Relaxed surfaces of Y4TeS3 (P63/mmc)

Miller indices refer to the conventional cell with roughly a = 4.0 Å, c = 26.9 Å. A slab's termination, or an adsorbate's site, needn't be the most stable one. Unless it was free, the lattice is the bulk crystal's, which may come from another functional.

A (10-11) slab (18 S, 6 Te and 24 Y atoms), relaxed in RPBE with the first 34 atoms held:
48
Lattice="4.0097 0 0 2.0048 27.3487 0 0 0 29.6516" pbc="T T F"
Te 2.005 19.446 11.094
S 4.01 12.572 11.381
Y 2.005 24.509 11.742
Y 4.01 17.209 11.975
Y 2.005 10.761 12.317
S 4.01 1.968 12.358
Y 4.01 21.389 12.51
S 2.005 15.569 12.932
S 4.01 26.026 13.104
S 4.01 9.135 13.275
Y 2.005 3.315 13.697
S 2.005 22.736 13.849
Y 4.01 13.942 13.891
Y 2.005 7.494 14.232
Y 4.01 0.194 14.465
Te 4.01 19.005 14.539
S 2.005 12.131 14.826
Te 4.01 5.257 15.113
Y 4.01 24.068 15.187
Y 2.005 16.768 15.419
S 2.005 1.527 15.802
Y 4.01 10.32 15.761
Y 2.005 20.948 15.954
S 4.01 15.128 16.376
S 2.005 25.585 16.548
S 2.005 8.694 16.72
Y 4.01 2.874 17.142
Y 2.005 13.501 17.335
S 4.01 22.295 17.294
Y 4.01 7.053 17.677
Y 4.01 27.102 17.909
S 4.01 11.69 18.27
Te 2.005 4.816 18.557
Y 2.005 23.627 18.631
Te 4.01 19.899 7.479
Y 2.005 17.782 8.682
Y 2.005 21.66 9.163
S 4.01 15.932 9.332
S 4.01 23.301 10.234
Y 2.005 14.435 10.577
Y 2.005 9.839 19.058
S 4.01 1.2 19.23
S 4.01 24.958 20.067
S 4.01 8.346 20.304
Y 2.005 2.539 20.734
Y 2.005 6.501 20.964
Y 2.005 26.653 21.027
Te 4.01 4.491 22.248

A (10-11) slab with H added as an adsorbate (1 H, 36 S, 12 Te and 48 Y atoms), relaxed in RPBE with the first 80 atoms held:
97
Lattice="8.0194 0 0 2.0048 27.3487 0 0 0 29.6516" pbc="T T F"
Te 4.01 19.899 6.229
Te 8.019 19.899 6.229
Y 2.005 17.782 7.432
Y 6.015 17.782 7.432
Y 2.005 21.66 7.913
Y 6.015 21.66 7.913
S 4.01 15.932 8.082
S 8.019 15.932 8.082
S 4.01 23.301 8.984
S 8.019 23.301 8.984
Y 2.005 14.435 9.327
Y 6.015 14.435 9.327
Te 2.005 19.446 9.844
Te 6.015 19.446 9.844
S 4.01 12.572 10.131
S 8.019 12.572 10.131
Y 2.005 24.509 10.492
Y 6.015 24.509 10.492
Y 4.01 17.209 10.725
Y 8.019 17.209 10.725
S 4.01 1.968 11.108
S 8.019 1.968 11.108
Y 2.005 10.761 11.067
Y 6.015 10.761 11.067
Y 4.01 21.389 11.26
Y 8.019 21.389 11.26
S 2.005 15.569 11.682
S 6.015 15.569 11.682
S 4.01 26.026 11.854
S 8.019 26.026 11.854
S 4.01 9.135 12.025
S 8.019 9.135 12.025
Y 2.005 3.315 12.447
Y 6.015 3.315 12.447
Y 4.01 13.942 12.641
Y 8.019 13.942 12.641
S 2.005 22.736 12.599
S 6.015 22.736 12.599
Y 2.005 7.494 12.982
Y 6.015 7.494 12.982
Y 4.01 0.194 13.215
Y 8.019 0.194 13.215
Te 4.01 19.005 13.289
Te 8.019 19.005 13.289
S 2.005 12.131 13.576
S 6.015 12.131 13.576
Te 4.01 5.257 13.863
Te 8.019 5.257 13.863
Y 4.01 24.068 13.937
Y 8.019 24.068 13.937
Y 2.005 16.768 14.169
Y 6.015 16.768 14.169
Y 4.01 10.32 14.511
Y 8.019 10.32 14.511
S 2.005 1.527 14.552
S 6.015 1.527 14.552
Y 2.005 20.948 14.704
Y 6.015 20.948 14.704
S 4.01 15.128 15.126
S 8.019 15.128 15.126
S 2.005 25.585 15.298
S 6.015 25.585 15.298
S 2.005 8.694 15.47
S 6.015 8.694 15.47
Y 4.01 2.874 15.892
Y 8.019 2.874 15.892
S 4.01 22.295 16.044
S 8.019 22.295 16.044
Y 2.005 13.501 16.085
Y 6.015 13.501 16.085
Y 4.01 7.053 16.427
Y 8.019 7.053 16.427
Y 4.01 27.102 16.659
Y 8.019 27.102 16.659
S 4.01 11.69 17.02
S 8.019 11.69 17.02
Te 2.005 4.816 17.307
Te 6.015 4.816 17.307
Y 2.005 23.627 17.381
Y 6.015 23.627 17.381
Y 2.006 9.836 17.808
Y 6.015 9.836 17.808
S 4.003 1.195 17.968
S 8.028 1.196 17.968
S 4.009 24.982 18.816
S 8.02 24.973 18.809
S 4.009 8.34 19.061
S 8.021 8.343 19.061
Y 2.008 2.503 19.461
Y 6.014 2.512 19.467
Y 2.003 6.488 19.718
Y 6.018 6.494 19.714
Y 2.001 26.662 19.76
Y 6.022 26.66 19.759
H 2.007 0.382 20.419
Te 4.009 4.47 20.983
Te 8.021 4.466 20.985

A (10-11) slab with H added as an adsorbate (1 H, 36 S, 12 Te and 48 Y atoms), relaxed in RPBE with the first 84 atoms held:
97
Lattice="8.0194 0 0 2.0048 27.3487 0 0 0 29.6516" pbc="T T F"
Te 4.01 4.491 6.154
Te 8.019 4.491 6.154
Y 2.005 6.501 7.438
Y 6.015 6.501 7.438
Y 2.005 26.653 7.375
Y 6.015 26.653 7.375
Y 2.005 2.539 7.668
Y 6.015 2.539 7.668
S 4.01 8.346 8.098
S 8.019 8.346 8.098
S 4.01 24.958 8.335
S 8.019 24.958 8.335
S 4.01 1.2 9.171
S 8.019 1.2 9.171
Y 2.005 9.839 9.344
Y 6.015 9.839 9.344
Te 2.005 4.816 9.844
Te 6.015 4.816 9.844
Y 2.005 23.627 9.77
Y 6.015 23.627 9.77
S 4.01 11.69 10.131
S 8.019 11.69 10.131
Y 4.01 27.102 10.492
Y 8.019 27.102 10.492
Y 4.01 7.053 10.725
Y 8.019 7.053 10.725
Y 2.005 13.501 11.067
Y 6.015 13.501 11.067
S 4.01 22.295 11.108
S 8.019 22.295 11.108
Y 4.01 2.874 11.26
Y 8.019 2.874 11.26
S 2.005 8.694 11.682
S 6.015 8.694 11.682
S 2.005 25.585 11.854
S 6.015 25.585 11.854
S 4.01 15.128 12.025
S 8.019 15.128 12.025
Y 2.005 20.948 12.447
Y 6.015 20.948 12.447
S 2.005 1.527 12.599
S 6.015 1.527 12.599
Y 4.01 10.32 12.641
Y 8.019 10.32 12.641
Y 2.005 16.768 12.982
Y 6.015 16.768 12.982
Y 4.01 24.068 13.215
Y 8.019 24.068 13.215
Te 4.01 5.257 13.289
Te 8.019 5.257 13.289
S 2.005 12.131 13.576
S 6.015 12.131 13.576
Y 4.01 0.194 13.937
Y 8.019 0.194 13.937
Te 4.01 19.005 13.863
Te 8.019 19.005 13.863
Y 2.005 7.494 14.169
Y 6.015 7.494 14.169
Y 4.01 13.942 14.511
Y 8.019 13.942 14.511
S 2.005 22.736 14.552
S 6.015 22.736 14.552
Y 2.005 3.315 14.704
Y 6.015 3.315 14.704
S 4.01 9.135 15.126
S 8.019 9.135 15.126
S 4.01 26.026 15.298
S 8.019 26.026 15.298
S 2.005 15.569 15.47
S 6.015 15.569 15.47
Y 4.01 21.389 15.892
Y 8.019 21.389 15.892
S 4.01 1.968 16.044
S 8.019 1.968 16.044
Y 2.005 10.761 16.085
Y 6.015 10.761 16.085
Y 4.01 17.209 16.427
Y 8.019 17.209 16.427
Y 2.005 24.509 16.659
Y 6.015 24.509 16.659
S 4.01 12.572 17.02
S 8.019 12.572 17.02
Te 2.005 19.446 17.307
Te 6.015 19.446 17.307
H 2.005 5.644 15.561
Y 2.004 14.43 17.819
Y 6.014 14.432 17.821
S 4.01 23.297 18.164
S 8.019 23.298 18.165
S 4.01 15.93 19.066
S 8.021 15.931 19.065
Y 2.004 21.66 19.239
Y 6.016 21.66 19.238
Y 2.005 17.785 19.721
Y 6.015 17.783 19.719
Te 4.011 19.896 20.926
Te 8.02 19.896 20.925

A (10-11) slab with OH added as an adsorbate (1 H, 1 O, 36 S, 12 Te and 48 Y atoms), relaxed in RPBE with the first 80 atoms held:
98
Lattice="8.0194 0 0 2.0048 27.3487 0 0 0 29.6516" pbc="T T F"
Te 4.01 19.899 6.229
Te 8.019 19.899 6.229
Y 2.005 17.782 7.432
Y 6.015 17.782 7.432
Y 2.005 21.66 7.913
Y 6.015 21.66 7.913
S 4.01 15.932 8.082
S 8.019 15.932 8.082
S 4.01 23.301 8.984
S 8.019 23.301 8.984
Y 2.005 14.435 9.327
Y 6.015 14.435 9.327
Te 2.005 19.446 9.844
Te 6.015 19.446 9.844
S 4.01 12.572 10.131
S 8.019 12.572 10.131
Y 2.005 24.509 10.492
Y 6.015 24.509 10.492
Y 4.01 17.209 10.725
Y 8.019 17.209 10.725
S 4.01 1.968 11.108
S 8.019 1.968 11.108
Y 2.005 10.761 11.067
Y 6.015 10.761 11.067
Y 4.01 21.389 11.26
Y 8.019 21.389 11.26
S 2.005 15.569 11.682
S 6.015 15.569 11.682
S 4.01 26.026 11.854
S 8.019 26.026 11.854
S 4.01 9.135 12.025
S 8.019 9.135 12.025
Y 2.005 3.315 12.447
Y 6.015 3.315 12.447
Y 4.01 13.942 12.641
Y 8.019 13.942 12.641
S 2.005 22.736 12.599
S 6.015 22.736 12.599
Y 2.005 7.494 12.982
Y 6.015 7.494 12.982
Y 4.01 0.194 13.215
Y 8.019 0.194 13.215
Te 4.01 19.005 13.289
Te 8.019 19.005 13.289
S 2.005 12.131 13.576
S 6.015 12.131 13.576
Te 4.01 5.257 13.863
Te 8.019 5.257 13.863
Y 4.01 24.068 13.937
Y 8.019 24.068 13.937
Y 2.005 16.768 14.169
Y 6.015 16.768 14.169
Y 4.01 10.32 14.511
Y 8.019 10.32 14.511
S 2.005 1.527 14.552
S 6.015 1.527 14.552
Y 2.005 20.948 14.704
Y 6.015 20.948 14.704
S 4.01 15.128 15.126
S 8.019 15.128 15.126
S 2.005 25.585 15.298
S 6.015 25.585 15.298
S 2.005 8.694 15.47
S 6.015 8.694 15.47
Y 4.01 2.874 15.892
Y 8.019 2.874 15.892
S 4.01 22.295 16.044
S 8.019 22.295 16.044
Y 2.005 13.501 16.085
Y 6.015 13.501 16.085
Y 4.01 7.053 16.427
Y 8.019 7.053 16.427
Y 4.01 27.102 16.659
Y 8.019 27.102 16.659
S 4.01 11.69 17.02
S 8.019 11.69 17.02
Te 2.005 4.816 17.307
Te 6.015 4.816 17.307
Y 2.005 23.627 17.381
Y 6.015 23.627 17.381
Y 2.004 9.834 17.809
Y 6.017 9.833 17.81
S 4.003 1.187 17.977
S 8.028 1.187 17.977
S 4.01 24.988 18.822
S 8.018 24.974 18.821
S 4.01 8.339 19.059
S 8.021 8.334 19.062
Y 2.006 2.51 19.434
Y 6.018 2.527 19.439
Y 2.014 6.483 19.716
Y 6.011 6.49 19.714
Y 1.994 26.677 19.797
Y 6.027 26.679 19.798
O 2.003 0.418 20.78
Te 4.008 4.444 20.989
Te 8.025 4.452 20.985
H 2.002 0.643 21.727

A (10-16) slab (18 S, 6 Te and 24 Y atoms), relaxed in RPBE with the first 18 atoms held:
48
Lattice="4.0097 0 0 0 34.205 0 0 0 23.3637" pbc="T T F"
S 2.005 26.756 10.206
Y 0 32.715 10.404
Te 2.005 4.673 10.759
Y 0 7.049 11.124
S 2.005 8.949 11.124
Y 0 10.837 11.114
Y 2.005 24.152 11.124
S 2.005 12.872 11.218
S 0 29.975 11.218
Y 2.005 1.593 11.312
Y 0 14.908 11.322
S 2.005 16.796 11.313
Y 0 18.695 11.312
Te 2.005 21.071 11.677
Y 0 27.234 12.032
S 2.005 33.193 12.231
S 0 24.641 12.96
Y 2.005 30.6 13.158
Y 2.005 0.498 7.866
Te 0 6.863 7.894
S 0 11.075 8.215
S 0 14.969 8.327
S 0 18.895 8.376
Y 0 26.379 8.424
Y 2.005 9.086 8.489
S 2.005 32.058 8.515
Y 0 3.658 8.562
Y 2.005 13.005 8.626
Y 2.005 16.967 8.703
Te 0 23.255 8.674
Y 2.005 20.764 8.757
Y 2.005 29.397 9.324
S 0 1.105 9.546
Y 2.005 5.04 13.69
Y 2.005 8.803 13.734
Te 0 2.58 13.808
Y 2.005 12.738 13.811
Y 2.005 16.624 13.945
S 2.005 27.886 13.909
Y 0 33.723 13.905
S 0 6.89 14.065
S 0 10.785 14.11
Y 0 22.025 14.087
S 0 14.653 14.221
Te 0 18.824 14.538
Y 2.005 25.261 14.556
S 0 31.338 14.882
S 2.005 22.809 15.666

A (10-16) slab (18 S, 6 Te and 24 Y atoms), relaxed in RPBE with the first 31 atoms held:
48
Lattice="4.0097 0 0 0 34.205 0 0 0 23.3637" pbc="T T F"
Y 2.005 0.498 6.616
Te 0 6.863 6.644
S 0 11.075 6.965
S 0 14.969 7.077
S 0 18.895 7.126
Y 2.005 9.086 7.239
Y 0 26.379 7.174
Y 0 3.658 7.312
S 2.005 32.058 7.265
Y 2.005 13.005 7.376
Te 0 23.255 7.424
Y 2.005 16.967 7.453
Y 2.005 20.764 7.507
Y 2.005 29.397 8.074
S 0 1.105 8.296
S 2.005 26.756 8.956
Y 0 32.715 9.154
Te 2.005 4.673 9.509
Y 0 7.049 9.874
S 2.005 8.949 9.874
Y 0 10.837 9.864
Y 2.005 24.152 9.874
S 2.005 12.872 9.968
S 0 29.975 9.968
Y 2.005 1.593 10.062
Y 0 14.908 10.072
S 2.005 16.796 10.063
Y 0 18.695 10.062
Te 2.005 21.071 10.427
Y 0 27.234 10.782
S 2.005 33.193 10.981
S 0 24.562 11.652
Y 2.005 30.462 12.009
Y 2.005 5.026 12.441
Y 2.005 8.792 12.485
Te 0 2.554 12.556
Y 2.005 12.729 12.561
Y 2.005 16.606 12.694
S 2.005 27.825 12.695
Y 0 33.689 12.66
S 0 6.877 12.813
Y 0 21.971 12.837
S 0 10.775 12.862
S 0 14.641 12.969
Te 0 18.801 13.297
Y 2.005 25.181 13.266
S 0 31.301 13.669
S 2.005 22.76 14.413

A (10-16) slab (18 S, 6 Te and 24 Y atoms), relaxed in RPBE with the first 30 atoms held:
48
Lattice="4.0097 0 0 0 34.205 0 0 0 23.3637" pbc="T T F"
S 2.005 22.809 6.448
S 0 31.338 7.232
Te 0 18.824 7.576
Y 2.005 25.261 7.558
S 0 14.653 7.893
S 0 6.89 8.048
S 0 10.785 8.004
Y 0 22.025 8.027
Y 2.005 16.624 8.168
S 2.005 27.886 8.205
Y 0 33.723 8.208
Te 0 2.58 8.306
Y 2.005 12.738 8.303
Y 2.005 5.04 8.423
Y 2.005 8.803 8.38
Y 2.005 30.6 8.956
S 0 24.641 9.154
S 2.005 33.193 9.883
Y 0 27.234 10.081
Te 2.005 21.071 10.437
Y 2.005 1.593 10.802
Y 0 14.908 10.792
S 2.005 16.796 10.801
Y 0 18.695 10.802
S 2.005 12.872 10.896
S 0 29.975 10.896
Y 0 7.049 10.989
S 2.005 8.949 10.99
Y 0 10.837 10.999
Y 2.005 24.152 10.989
Te 2.005 4.653 11.398
Y 0 32.667 11.79
S 2.005 26.736 11.905
S 0 1.085 12.573
Y 2.005 29.371 12.789
Y 2.005 16.966 13.411
Y 2.005 20.762 13.356
Te 0 23.252 13.44
Y 2.005 13.004 13.489
Y 0 3.636 13.576
Y 2.005 9.085 13.627
S 2.005 32.025 13.648
S 0 18.894 13.737
Y 0 26.376 13.693
S 0 14.968 13.789
S 0 11.075 13.898
Te 0 6.864 14.223
Y 2.005 0.488 14.262

A (10-16) slab with H added as an adsorbate (1 H, 36 S, 12 Te and 48 Y atoms), relaxed in RPBE with the first 62 atoms held:
97
Lattice="8.0194 0 0 0 34.205 0 0 0 23.3637" pbc="T T F"
Y 2.005 0.498 6.616
Y 6.015 0.498 6.616
Te 0 6.863 6.644
Te 4.01 6.863 6.644
S 0 11.075 6.965
S 4.01 11.075 6.965
S 0 14.969 7.077
S 4.01 14.969 7.077
S 0 18.895 7.126
S 4.01 18.895 7.126
Y 2.005 9.086 7.239
Y 6.015 9.086 7.239
Y 0 26.379 7.174
Y 4.01 26.379 7.174
Y 0 3.658 7.312
Y 4.01 3.658 7.312
S 2.005 32.058 7.265
S 6.015 32.058 7.265
Y 2.005 13.005 7.376
Y 6.015 13.005 7.376
Te 0 23.255 7.424
Te 4.01 23.255 7.424
Y 2.005 16.967 7.453
Y 6.015 16.967 7.453
Y 2.005 20.764 7.507
Y 6.015 20.764 7.507
Y 2.005 29.397 8.074
Y 6.015 29.397 8.074
S 0 1.105 8.296
S 4.01 1.105 8.296
S 2.005 26.756 8.956
S 6.015 26.756 8.956
Y 0 32.715 9.154
Y 4.01 32.715 9.154
Te 2.005 4.673 9.509
Te 6.015 4.673 9.509
Y 0 7.049 9.874
Y 4.01 7.049 9.874
S 2.005 8.949 9.874
S 6.015 8.949 9.874
Y 0 10.837 9.864
Y 4.01 10.837 9.864
Y 2.005 24.152 9.874
Y 6.015 24.152 9.874
S 2.005 12.872 9.968
S 6.015 12.872 9.968
S 0 29.975 9.968
S 4.01 29.975 9.968
Y 2.005 1.593 10.062
Y 6.015 1.593 10.062
Y 0 14.908 10.072
Y 4.01 14.908 10.072
S 2.005 16.796 10.063
S 6.015 16.796 10.063
Y 0 18.695 10.062
Y 4.01 18.695 10.062
Te 2.005 21.071 10.427
Te 6.015 21.071 10.427
Y 0 27.234 10.782
Y 4.01 27.234 10.782
S 2.005 33.193 10.981
S 6.015 33.193 10.981
S 0 24.523 11.633
S 4.01 24.59 11.78
Y 2.004 30.462 12.011
Y 6.016 30.462 12.011
Y 2.005 5.024 12.442
Y 6.014 5.024 12.442
Y 2.005 8.795 12.484
Y 6.015 8.795 12.484
Te 0 2.558 12.561
Te 4.01 2.556 12.561
Y 2.005 12.725 12.561
Y 6.015 12.725 12.561
Y 2.01 16.591 12.692
Y 6.009 16.591 12.692
S 2.017 27.828 12.666
S 6.002 27.828 12.666
Y 0 33.69 12.659
Y 4.01 33.687 12.658
S 0 6.876 12.811
S 4.01 6.876 12.81
Y 0 21.886 12.834
Y 4.01 21.96 12.843
S 0 10.772 12.86
S 4.01 10.771 12.86
S 0 14.633 12.966
S 4.01 14.631 12.968
Te 0 18.769 13.309
Te 4.01 18.788 13.291
Y 1.794 25.221 13.429
Y 6.226 25.221 13.429
S 0 31.302 13.666
S 4.01 31.3 13.667
S 1.999 22.69 14.377
S 6.02 22.69 14.377
H 0 25.605 14.542

A (10-16) slab with H added as an adsorbate (1 H, 36 S, 12 Te and 48 Y atoms), relaxed in RPBE with the first 60 atoms held:
97
Lattice="8.0194 0 0 0 34.205 0 0 0 23.3637" pbc="T T F"
S 2.005 22.809 6.448
S 6.015 22.809 6.448
S 0 31.338 7.232
S 4.01 31.338 7.232
Te 0 18.824 7.576
Te 4.01 18.824 7.576
Y 2.005 25.261 7.558
Y 6.015 25.261 7.558
S 0 14.653 7.893
S 4.01 14.653 7.893
S 0 6.89 8.048
S 4.01 6.89 8.048
S 0 10.785 8.004
S 4.01 10.785 8.004
Y 0 22.025 8.027
Y 4.01 22.025 8.027
Y 2.005 16.624 8.168
Y 6.015 16.624 8.168
S 2.005 27.886 8.205
S 6.015 27.886 8.205
Y 0 33.723 8.208
Y 4.01 33.723 8.208
Te 0 2.58 8.306
Te 4.01 2.58 8.306
Y 2.005 12.738 8.303
Y 6.015 12.738 8.303
Y 2.005 5.04 8.423
Y 6.015 5.04 8.423
Y 2.005 8.803 8.38
Y 6.015 8.803 8.38
Y 2.005 30.6 8.956
Y 6.015 30.6 8.956
S 0 24.641 9.154
S 4.01 24.641 9.154
S 2.005 33.193 9.883
S 6.015 33.193 9.883
Y 0 27.234 10.081
Y 4.01 27.234 10.081
Te 2.005 21.071 10.437
Te 6.015 21.071 10.437
Y 2.005 1.593 10.802
Y 6.015 1.593 10.802
Y 0 14.908 10.792
Y 4.01 14.908 10.792
S 2.005 16.796 10.801
S 6.015 16.796 10.801
Y 0 18.695 10.802
Y 4.01 18.695 10.802
S 2.005 12.872 10.896
S 6.015 12.872 10.896
S 0 29.975 10.896
S 4.01 29.975 10.896
Y 0 7.049 10.989
Y 4.01 7.049 10.989
S 2.005 8.949 10.99
S 6.015 8.949 10.99
Y 0 10.837 10.999
Y 4.01 10.837 10.999
Y 2.005 24.152 10.989
Y 6.015 24.152 10.989
Te 2.005 4.653 11.396
Te 6.014 4.653 11.396
Y 0 32.677 11.792
Y 4.01 32.665 11.799
S 1.987 26.745 11.902
S 6.032 26.745 11.902
S 0 1.089 12.572
S 4.01 1.083 12.574
Y 1.992 29.369 12.788
Y 6.027 29.369 12.788
Y 2.005 16.962 13.41
Y 6.014 16.962 13.41
Y 2.011 20.767 13.357
Y 6.009 20.767 13.357
Te 4.01 23.239 13.439
Y 2.004 13.001 13.489
Y 6.015 13.001 13.489
Te 0 23.255 13.475
Y 0 3.639 13.576
Y 4.01 3.635 13.574
Y 2.005 9.085 13.626
Y 6.014 9.085 13.626
S 2 32.027 13.647
S 6.02 32.027 13.647
S 0 18.901 13.731
S 4.01 18.893 13.735
Y 0 26.384 13.671
Y 4.01 26.381 13.665
H 0 28.612 13.74
S 0 14.969 13.789
S 4.01 14.968 13.788
S 0 11.075 13.897
S 4.01 11.075 13.897
Te 0 6.865 14.223
Te 4.01 6.864 14.222
Y 2.002 0.494 14.256
Y 6.018 0.494 14.256

A (10-16) slab with H added as an adsorbate (1 H, 36 S, 12 Te and 48 Y atoms), relaxed in RPBE with the first 60 atoms held:
97
Lattice="8.0194 0 0 0 34.205 0 0 0 23.3637" pbc="T T F"
S 2.005 22.809 6.448
S 6.015 22.809 6.448
S 0 31.338 7.232
S 4.01 31.338 7.232
Te 0 18.824 7.576
Te 4.01 18.824 7.576
Y 2.005 25.261 7.558
Y 6.015 25.261 7.558
S 0 14.653 7.893
S 4.01 14.653 7.893
S 0 6.89 8.048
S 4.01 6.89 8.048
S 0 10.785 8.004
S 4.01 10.785 8.004
Y 0 22.025 8.027
Y 4.01 22.025 8.027
Y 2.005 16.624 8.168
Y 6.015 16.624 8.168
S 2.005 27.886 8.205
S 6.015 27.886 8.205
Y 0 33.723 8.208
Y 4.01 33.723 8.208
Te 0 2.58 8.306
Te 4.01 2.58 8.306
Y 2.005 12.738 8.303
Y 6.015 12.738 8.303
Y 2.005 5.04 8.423
Y 6.015 5.04 8.423
Y 2.005 8.803 8.38
Y 6.015 8.803 8.38
Y 2.005 30.6 8.956
Y 6.015 30.6 8.956
S 0 24.641 9.154
S 4.01 24.641 9.154
S 2.005 33.193 9.883
S 6.015 33.193 9.883
Y 0 27.234 10.081
Y 4.01 27.234 10.081
Te 2.005 21.071 10.437
Te 6.015 21.071 10.437
Y 2.005 1.593 10.802
Y 6.015 1.593 10.802
Y 0 14.908 10.792
Y 4.01 14.908 10.792
S 2.005 16.796 10.801
S 6.015 16.796 10.801
Y 0 18.695 10.802
Y 4.01 18.695 10.802
S 2.005 12.872 10.896
S 6.015 12.872 10.896
S 0 29.975 10.896
S 4.01 29.975 10.896
Y 0 7.049 10.989
Y 4.01 7.049 10.989
S 2.005 8.949 10.99
S 6.015 8.949 10.99
Y 0 10.837 10.999
Y 4.01 10.837 10.999
Y 2.005 24.152 10.989
Y 6.015 24.152 10.989
Te 2.005 4.653 11.396
Te 6.015 4.653 11.397
Y 4.012 32.675 11.793
Y 8.017 32.675 11.793
S 2.005 26.769 11.887
S 6.015 26.717 11.985
S -0.001 1.09 12.573
S 4.01 1.09 12.573
Y 2.005 29.453 12.73
Y 6.015 29.378 12.806
Y 2.005 16.958 13.41
Y 6.014 16.956 13.41
Y 2.005 20.758 13.354
Y 6.015 20.754 13.352
Te 4.012 23.229 13.411
Te 8.017 23.23 13.411
Y 2.005 12.998 13.489
Y 6.015 12.997 13.489
Y 0.001 3.641 13.578
Y 4.008 3.641 13.578
Y 2.005 9.085 13.626
Y 6.014 9.085 13.626
S 0 18.885 13.738
S 4.01 18.885 13.738
S 2.005 32.046 13.655
S 6.015 32.031 13.65
S 0 14.964 13.788
S 4.01 14.964 13.788
Y 0.139 26.331 13.753
Y 3.871 26.331 13.753
S 0 11.073 13.897
S 4.01 11.073 13.897
Te 0 6.864 14.223
Te 4.01 6.864 14.223
Y 2.005 0.511 14.259
Y 6.014 0.499 14.258
H 2.005 26.219 14.875

A (10-16) slab with OH added as an adsorbate (1 H, 1 O, 36 S, 12 Te and 48 Y atoms), relaxed in RPBE with the first 62 atoms held:
98
Lattice="8.0194 0 0 0 34.205 0 0 0 23.3637" pbc="T T F"
Y 2.005 0.498 6.616
Y 6.015 0.498 6.616
Te 0 6.863 6.644
Te 4.01 6.863 6.644
S 0 11.075 6.965
S 4.01 11.075 6.965
S 0 14.969 7.077
S 4.01 14.969 7.077
S 0 18.895 7.126
S 4.01 18.895 7.126
Y 2.005 9.086 7.239
Y 6.015 9.086 7.239
Y 0 26.379 7.174
Y 4.01 26.379 7.174
Y 0 3.658 7.312
Y 4.01 3.658 7.312
S 2.005 32.058 7.265
S 6.015 32.058 7.265
Y 2.005 13.005 7.376
Y 6.015 13.005 7.376
Te 0 23.255 7.424
Te 4.01 23.255 7.424
Y 2.005 16.967 7.453
Y 6.015 16.967 7.453
Y 2.005 20.764 7.507
Y 6.015 20.764 7.507
Y 2.005 29.397 8.074
Y 6.015 29.397 8.074
S 0 1.105 8.296
S 4.01 1.105 8.296
S 2.005 26.756 8.956
S 6.015 26.756 8.956
Y 0 32.715 9.154
Y 4.01 32.715 9.154
Te 2.005 4.673 9.509
Te 6.015 4.673 9.509
Y 0 7.049 9.874
Y 4.01 7.049 9.874
S 2.005 8.949 9.874
S 6.015 8.949 9.874
Y 0 10.837 9.864
Y 4.01 10.837 9.864
Y 2.005 24.152 9.874
Y 6.015 24.152 9.874
S 2.005 12.872 9.968
S 6.015 12.872 9.968
S 0 29.975 9.968
S 4.01 29.975 9.968
Y 2.005 1.593 10.062
Y 6.015 1.593 10.062
Y 0 14.908 10.072
Y 4.01 14.908 10.072
S 2.005 16.796 10.063
S 6.015 16.796 10.063
Y 0 18.695 10.062
Y 4.01 18.695 10.062
Te 2.005 21.071 10.427
Te 6.015 21.071 10.427
Y 0 27.234 10.782
Y 4.01 27.234 10.782
S 2.005 33.193 10.981
S 6.015 33.193 10.981
S 0 24.523 11.653
S 4.01 24.6 11.807
Y 2.005 30.468 12.006
Y 6.014 30.468 12.006
Y 2.005 5.024 12.442
Y 6.014 5.024 12.442
Y 2.005 8.794 12.484
Y 6.014 8.794 12.484
Te 0 2.556 12.561
Te 4.01 2.558 12.562
Y 2.004 12.724 12.561
Y 6.015 12.724 12.561
Y 2.01 16.587 12.691
Y 6.009 16.587 12.691
S 2.024 27.832 12.668
S 5.995 27.831 12.668
Y 0 33.688 12.659
Y 4.01 33.69 12.658
S 0 6.875 12.812
S 4.01 6.875 12.811
Y 0 21.87 12.821
Y 4.01 21.947 12.833
S 0 10.771 12.861
S 4.01 10.771 12.861
S 0 14.632 12.966
S 4.01 14.629 12.968
Te 0 18.764 13.312
Te 4.01 18.786 13.293
Y 1.77 25.222 13.482
Y 6.249 25.222 13.482
S 0 31.296 13.669
S 4.01 31.302 13.668
S 1.999 22.677 14.372
S 6.021 22.677 14.373
O 0 25.837 14.762
H 0 26.771 15.028
